Relaxed structures: Pnnm RuP2(010) on R-3c Ga2O3(0001)

3 cells of RuP2(010) on 2 of Ga2O3(0001), with [100] along [1-210]; the film is strained by −0.4% and −2.3% in the plane and +0.7% along its normal. The learned potential PET-MAD placed the film on the substrate, for up to three pairs of terminations. DFT then relaxed up to 6 Å on each side of the interface, with the rest of the substrate held and the rest of the film rigid, and the same atoms of each slab alone.

The interface (32 Ga, 48 O, 48 P and 24 Ru atoms), relaxed in r2SCAN+rVV10:
152
Lattice="4.9855 0 0 0 8.6351 0 0 0 53.76" pbc="T T F"
Ga 0 2.878 6.511
Ga 2.492 7.196 6.511
O 1.554 0.06 6.646
O 4.154 1.317 6.646
O 1.766 2.94 6.645
O 4.047 4.377 6.646
O 1.662 5.634 6.646
O 4.259 7.258 6.645
Ga 2.492 1.438 7.535
Ga 4.984 5.756 7.535
Ga 4.985 0 7.888
Ga 2.492 4.318 7.888
O 3.268 0.106 8.885
O 0.952 1.434 8.886
O 3.258 2.776 8.885
O 0.775 4.424 8.885
O 3.445 5.751 8.886
O 0.765 7.094 8.885
Ga 4.985 2.879 9.742
Ga 2.492 7.196 9.742
Ga 2.493 1.44 10.304
Ga 0 5.757 10.304
O 4.229 1.568 11.135
O 1.513 2.878 11.135
O 4.229 4.188 11.135
O 1.736 5.886 11.135
O 4.005 7.196 11.135
O 1.736 8.506 11.135
Ga 0 0 11.96
Ga 2.493 4.318 11.96
Ga 0 2.878 12.548
Ga 2.493 7.196 12.548
O 3.473 0 13.372
O 0.756 1.31 13.372
O 3.249 3.008 13.372
O 0.98 4.318 13.372
O 3.249 5.628 13.372
O 0.756 7.325 13.372
Ga 2.493 1.439 14.197
Ga 0 5.757 14.197
Ga 0 0 14.785
Ga 2.493 4.318 14.785
O 1.736 0.129 15.609
O 4.005 1.439 15.609
O 1.736 2.749 15.609
O 4.229 4.447 15.609
O 1.513 5.757 15.609
O 4.229 7.067 15.609
Ga 0 2.878 16.433
Ga 2.493 7.196 16.433
Ga 2.493 1.439 17.022
Ga 0 5.757 17.022
O 0.756 1.562 17.844
O 3.479 2.88 17.831
O 0.765 4.195 17.845
O 3.235 5.88 17.833
O 0.962 7.208 17.848
O 3.252 8.5 17.836
Ga 4.975 0.011 18.681
Ga 2.5 4.306 18.667
Ga 2.479 7.195 19.199
Ga 0 2.878 19.259
O 4.198 1.315 20.073
O 1.741 2.986 20.066
O 4.019 4.33 20.072
O 1.709 5.676 20.112
O 4.175 7.291 20.123
O 1.545 8.632 20.109
Ga 2.486 1.466 21.098
Ga 4.969 5.733 21.088
Ga 4.969 0.035 21.445
Ga 2.487 4.286 21.434
Ga 2.47 7.186 22.205
O 3.298 0.123 22.341
O 0.928 1.406 22.302
O 3.234 2.816 22.332
O 0.823 4.429 22.298
O 3.407 5.678 22.347
O 0.698 7.141 22.313
Ga 0.013 2.888 22.779
P 4.706 5.8 25.054
P 4.705 8.629 25.062
P 4.682 2.898 25.168
Ru 3.014 1.44 25.977
Ru 3.017 4.358 25.98
Ru 3.019 7.215 26.004
P 1.26 0.006 26.629
P 1.309 2.899 26.633
P 1.258 5.789 26.63
P 3.75 1.453 28.065
P 3.751 4.343 28.068
P 3.749 7.215 28.079
Ru 0.452 0.02 28.85
Ru 0.447 2.898 28.83
Ru 0.452 5.777 28.852
P 2.134 1.458 29.585
P 2.133 4.338 29.586
P 2.132 7.215 29.594
P 4.633 0.023 31.043
P 4.633 2.901 31.043
P 4.633 5.78 31.043
Ru 2.941 1.458 31.799
Ru 2.941 4.336 31.799
Ru 2.941 7.214 31.799
P 1.248 0.02 32.559
P 1.248 2.898 32.559
P 1.248 5.777 32.559
P 3.74 1.462 34.007
P 3.74 4.341 34.007
P 3.74 7.219 34.007
Ru 0.447 0.02 34.766
Ru 0.447 2.898 34.766
Ru 0.447 5.777 34.766
P 2.141 1.461 35.521
P 2.141 4.339 35.521
P 2.141 7.218 35.521
P 4.633 0.023 36.975
P 4.633 2.901 36.975
P 4.633 5.78 36.975
Ru 2.941 1.458 37.731
Ru 2.941 4.336 37.731
Ru 2.941 7.214 37.731
P 1.248 0.02 38.491
P 1.248 2.898 38.491
P 1.248 5.777 38.491
P 3.74 1.462 39.939
P 3.74 4.341 39.939
P 3.74 7.219 39.939
Ru 0.447 0.02 40.698
Ru 0.447 2.898 40.698
Ru 0.447 5.777 40.698
P 2.141 1.461 41.453
P 2.141 4.339 41.453
P 2.141 7.218 41.453
P 4.63 0.026 42.919
P 4.63 2.905 42.919
P 4.63 5.783 42.919
Ru 2.944 1.464 43.645
Ru 2.944 4.342 43.645
Ru 2.944 7.221 43.645
P 1.263 0.024 44.443
P 1.263 2.903 44.443
P 1.263 5.781 44.443
P 3.766 1.461 45.853
P 3.766 4.339 45.853
P 3.766 7.218 45.853
Ru 0.475 0.016 46.536
Ru 0.475 2.895 46.536
Ru 0.475 5.773 46.536
P 2.181 1.465 47.367
P 2.181 4.343 47.367
P 2.181 7.221 47.367

The strained slab of Pnnm RuP2(010) alone (48 P and 24 Ru atoms), relaxed in r2SCAN+rVV10:
72
Lattice="4.9855 0 0 0 8.6351 0 0 0 35.84" pbc="T T F"
P 4.416 0.012 6.729
P 4.416 2.89 6.729
P 4.416 5.769 6.729
Ru 2.739 1.451 7.663
Ru 2.739 4.33 7.662
Ru 2.739 7.208 7.662
P 0.988 0.012 8.287
P 0.988 2.89 8.287
P 0.988 5.769 8.287
P 3.477 1.451 9.739
P 3.477 4.33 9.739
P 3.477 7.208 9.739
Ru 0.177 0.013 10.512
Ru 0.177 2.891 10.512
Ru 0.177 5.769 10.512
P 1.86 1.451 11.26
P 1.86 4.33 11.26
P 1.86 7.208 11.26
P 4.367 0.015 12.713
P 4.367 2.893 12.713
P 4.367 5.772 12.713
Ru 2.674 1.449 13.468
Ru 2.674 4.328 13.468
Ru 2.674 7.206 13.468
P 0.981 0.012 14.228
P 0.981 2.89 14.228
P 0.981 5.769 14.228
P 3.473 1.454 15.676
P 3.473 4.333 15.676
P 3.473 7.211 15.676
Ru 0.18 0.012 16.436
Ru 0.18 2.89 16.436
Ru 0.18 5.769 16.436
P 1.875 1.453 17.191
P 1.875 4.331 17.191
P 1.875 7.21 17.191
P 4.367 0.015 18.645
P 4.367 2.893 18.645
P 4.367 5.772 18.645
Ru 2.674 1.449 19.4
Ru 2.674 4.328 19.4
Ru 2.674 7.206 19.4
P 0.981 0.012 20.16
P 0.981 2.89 20.16
P 0.981 5.769 20.16
P 3.473 1.454 21.608
P 3.473 4.333 21.608
P 3.473 7.211 21.608
Ru 0.18 0.012 22.368
Ru 0.18 2.89 22.368
Ru 0.18 5.769 22.368
P 1.875 1.453 23.123
P 1.875 4.331 23.123
P 1.875 7.21 23.123
P 4.364 0.018 24.588
P 4.364 2.897 24.588
P 4.364 5.775 24.588
Ru 2.678 1.456 25.314
Ru 2.678 4.334 25.314
Ru 2.678 7.213 25.314
P 0.996 0.016 26.113
P 0.996 2.895 26.113
P 0.996 5.773 26.113
P 3.5 1.453 27.522
P 3.5 4.331 27.522
P 3.5 7.21 27.522
Ru 0.208 0.008 28.205
Ru 0.208 2.887 28.205
Ru 0.208 5.765 28.205
P 1.914 1.456 29.036
P 1.914 4.335 29.036
P 1.914 7.213 29.036
